Relaxed structures from a DFT study of the reaction GaCH3(g) → GaCH3* (adsorption of a growth species) on clean Si(001)-2×1, with its top layer of Ge

They can include metastable forms, forms that only their symmetry keeps from distorting, and reference structures, such as a clean host or a free molecule. Many lattices were held, and may come from another functional. Learned potentials proposed many of the starting structures, and made any amorphous part.

A slab (1 C, 1 Ga, 16 Ge, 35 H and 96 Si atoms), relaxed in r2SCAN+rVV10 with the first 64 atoms held:
149
Lattice="15.3748 0 0 0 15.3748 0 0 0 25" pbc="T T F"
H 1.922 0.789 6
H 5.766 0.789 6
H 9.609 0.789 6
H 13.453 0.789 6
H 1.922 3.055 6
H 5.766 3.055 6
H 9.609 3.055 6
H 13.453 3.055 6
H 1.922 4.633 6
H 5.766 4.633 6
H 9.609 4.633 6
H 13.453 4.633 6
H 1.922 6.899 6
H 5.766 6.899 6
H 9.609 6.899 6
H 13.453 6.899 6
H 1.922 8.476 6
H 5.766 8.476 6
H 9.609 8.476 6
H 13.453 8.476 6
H 1.922 10.742 6
H 5.766 10.742 6
H 9.609 10.742 6
H 13.453 10.742 6
H 1.922 12.32 6
H 5.766 12.32 6
H 9.609 12.32 6
H 13.453 12.32 6
H 1.922 14.586 6
H 5.766 14.586 6
H 9.609 14.586 6
H 13.453 14.586 6
Si 1.922 1.922 6.968
Si 5.766 1.922 6.968
Si 9.609 1.922 6.968
Si 13.453 1.922 6.968
Si 1.922 5.766 6.968
Si 5.766 5.766 6.968
Si 9.609 5.766 6.968
Si 13.453 5.766 6.968
Si 1.922 9.609 6.968
Si 5.766 9.609 6.968
Si 9.609 9.609 6.968
Si 13.453 9.609 6.968
Si 1.922 13.453 6.968
Si 5.766 13.453 6.968
Si 9.609 13.453 6.968
Si 13.453 13.453 6.968
Si 0 1.922 8.327
Si 3.844 1.922 8.327
Si 7.687 1.922 8.327
Si 11.531 1.922 8.327
Si 0 5.766 8.327
Si 3.844 5.766 8.327
Si 7.687 5.766 8.327
Si 11.531 5.766 8.327
Si 0 9.609 8.327
Si 3.844 9.609 8.327
Si 7.687 9.609 8.327
Si 11.531 9.609 8.327
Si 0 13.453 8.327
Si 3.844 13.453 8.327
Si 7.687 13.453 8.327
Si 11.531 13.453 8.327
Si 3.894 0 9.683
Si 7.671 0 9.689
Si 11.584 0 9.682
Si 15.368 0 9.679
Si 3.86 3.846 9.691
Si 7.624 3.848 9.693
Si 11.541 3.841 9.674
Si 15.348 3.84 9.675
Si 3.891 7.687 9.686
Si 7.654 7.687 9.682
Si 11.582 7.687 9.674
Si 15.372 7.688 9.675
Si 3.86 11.528 9.693
Si 7.623 11.527 9.693
Si 11.541 11.535 9.675
Si 15.348 11.535 9.677
Si 9.622 7.687 10.936
Si 1.946 0.001 10.962
Si 9.637 -0.001 10.963
Si 9.582 3.839 10.958
Si 1.911 3.858 10.98
Si 1.946 7.692 10.967
Si 1.912 11.518 10.983
Si 9.581 11.537 10.958
Si 13.482 0.001 11.108
Si 13.439 3.817 11.071
Si 5.778 7.685 11.138
Si 13.48 7.69 11.09
Si 13.438 11.56 11.073
Si 5.785 15.372 11.126
Si 5.736 3.86 11.15
Si 5.735 11.507 11.153
Si 1.925 1.921 12.296
Si 9.609 1.923 12.301
Si 1.908 5.782 12.308
Si 9.597 5.778 12.276
Si 1.9 9.597 12.317
Si 9.6 9.598 12.272
Si 1.924 13.455 12.296
Si 9.606 13.451 12.306
Si 13.5 5.731 12.431
Si 13.497 9.646 12.434
Si 5.748 1.922 12.525
Si 13.469 1.92 12.496
Si 5.747 13.446 12.527
Si 13.467 13.458 12.498
Si 5.732 5.791 12.571
Si 5.729 9.574 12.576
Si 0.071 5.683 13.74
Si 11.511 5.837 13.672
Si 11.507 9.575 13.669
Si 0.062 9.7 13.745
Si 3.754 1.798 13.809
Si 11.477 1.8 13.774
Si 0.076 2.05 13.786
Si 7.757 2.033 13.786
Si 7.785 5.645 13.817
Si 7.79 9.702 13.811
Si 0.076 13.325 13.786
Si 7.752 13.318 13.794
Si 3.752 13.569 13.808
Si 11.476 13.602 13.78
Si 3.707 5.935 13.859
Si 3.704 9.43 13.864
Ge 0.93 0 14.608
Ge 10.614 3.839 14.598
Ge 2.865 3.852 14.598
Ge 2.86 11.516 14.603
Ge 10.606 11.567 14.602
Ge 8.624 15.363 14.608
Ge 8.688 7.67 14.716
Ge 0.362 7.706 15.002
Ge 11.265 7.72 15.168
Ge 11.018 0.015 15.391
Ge 8.232 3.825 15.398
Ge 0.481 3.873 15.355
Ge 0.472 11.501 15.361
Ge 8.223 11.521 15.401
Ge 3.315 15.371 15.416
Ge 3.063 7.674 15.526
Ga 13.669 7.158 16.281
H 12.725 5.004 17.255
C 13.28 5.843 17.688
H 14.209 5.466 18.121
H 12.662 6.302 18.464

A slab (1 C, 1 Ga, 16 Ge, 35 H and 96 Si atoms), relaxed in r2SCAN+rVV10 with the first 64 atoms held:
149
Lattice="15.3748 0 0 0 15.3748 0 0 0 25" pbc="T T F"
H 1.922 0.789 6
H 5.766 0.789 6
H 9.609 0.789 6
H 13.453 0.789 6
H 1.922 3.055 6
H 5.766 3.055 6
H 9.609 3.055 6
H 13.453 3.055 6
H 1.922 4.633 6
H 5.766 4.633 6
H 9.609 4.633 6
H 13.453 4.633 6
H 1.922 6.899 6
H 5.766 6.899 6
H 9.609 6.899 6
H 13.453 6.899 6
H 1.922 8.476 6
H 5.766 8.476 6
H 9.609 8.476 6
H 13.453 8.476 6
H 1.922 10.742 6
H 5.766 10.742 6
H 9.609 10.742 6
H 13.453 10.742 6
H 1.922 12.32 6
H 5.766 12.32 6
H 9.609 12.32 6
H 13.453 12.32 6
H 1.922 14.586 6
H 5.766 14.586 6
H 9.609 14.586 6
H 13.453 14.586 6
Si 1.922 1.922 6.968
Si 5.766 1.922 6.968
Si 9.609 1.922 6.968
Si 13.453 1.922 6.968
Si 1.922 5.766 6.968
Si 5.766 5.766 6.968
Si 9.609 5.766 6.968
Si 13.453 5.766 6.968
Si 1.922 9.609 6.968
Si 5.766 9.609 6.968
Si 9.609 9.609 6.968
Si 13.453 9.609 6.968
Si 1.922 13.453 6.968
Si 5.766 13.453 6.968
Si 9.609 13.453 6.968
Si 13.453 13.453 6.968
Si 0 1.922 8.327
Si 3.844 1.922 8.327
Si 7.687 1.922 8.327
Si 11.531 1.922 8.327
Si 0 5.766 8.327
Si 3.844 5.766 8.327
Si 7.687 5.766 8.327
Si 11.531 5.766 8.327
Si 0 9.609 8.327
Si 3.844 9.609 8.327
Si 7.687 9.609 8.327
Si 11.531 9.609 8.327
Si 0 13.453 8.327
Si 3.844 13.453 8.327
Si 7.687 13.453 8.327
Si 11.531 13.453 8.327
Si 3.894 0.001 9.684
Si 7.672 0.003 9.685
Si 11.571 0.004 9.69
Si 15.357 0 9.683
Si 3.858 3.84 9.675
Si 7.645 3.843 9.678
Si 11.564 3.833 9.665
Si 15.331 3.842 9.679
Si 3.893 7.692 9.677
Si 7.675 7.689 9.681
Si 11.588 7.694 9.675
Si 15.364 7.69 9.679
Si 3.862 11.528 9.691
Si 7.639 11.53 9.693
Si 11.526 11.528 9.695
Si 15.315 11.531 9.685
Si 9.613 3.833 10.931
Si 9.642 7.718 10.948
Si 1.942 0 10.96
Si 9.62 0.005 10.981
Si 1.904 3.846 10.958
Si 1.946 7.692 10.957
Si 1.893 11.533 10.958
Si 9.573 11.506 11
Si 5.742 3.839 11.101
Si 13.436 3.839 11.108
Si 5.782 7.705 11.107
Si 13.481 7.697 11.108
Si 5.748 11.516 11.135
Si 13.417 11.527 11.119
Si 5.79 15.371 11.121
Si 13.471 15.369 11.117
Si 9.675 5.764 12.207
Si 1.915 1.924 12.29
Si 9.59 1.947 12.314
Si 1.934 5.769 12.291
Si 1.909 9.612 12.293
Si 1.917 13.454 12.297
Si 9.603 13.453 12.309
Si 9.558 9.586 12.359
Si 5.746 1.928 12.511
Si 13.453 1.918 12.507
Si 5.757 5.768 12.464
Si 13.472 5.768 12.485
Si 13.424 9.608 12.518
Si 5.762 13.449 12.518
Si 13.441 13.449 12.517
Si 5.786 9.597 12.552
Si 7.822 5.748 13.579
Si 11.481 5.954 13.743
Si 3.755 1.805 13.787
Si 11.456 1.779 13.79
Si 0.071 2.05 13.786
Si 7.728 2.003 13.813
Si 0.081 5.641 13.773
Si 3.784 5.909 13.783
Si 3.761 9.494 13.775
Si 11.433 9.454 13.809
Si 0.055 9.74 13.78
Si 0.066 13.325 13.788
Si 7.751 13.296 13.802
Si 3.765 13.585 13.79
Si 11.445 13.56 13.8
Si 7.761 9.626 13.887
Ge 10.713 3.887 14.546
Ge 2.907 3.864 14.598
Ge 0.922 7.695 14.596
Ge 2.899 11.537 14.604
Ge 10.57 11.506 14.612
Ge 8.627 15.331 14.632
Ge 0.932 15.373 14.604
Ge 8.445 7.587 15.025
Ge 8.315 3.94 15.15
Ge 3.32 0.008 15.4
Ge 0.518 3.853 15.395
Ge 3.309 7.708 15.385
Ge 10.995 7.653 15.426
Ge 0.512 11.529 15.397
Ge 8.197 11.502 15.407
Ge 11.015 15.364 15.412
Ga 7.321 5.923 16.431
H 5.089 4.754 16.729
C 5.659 5.44 17.363
H 5.054 6.318 17.593
H 5.925 4.917 18.285
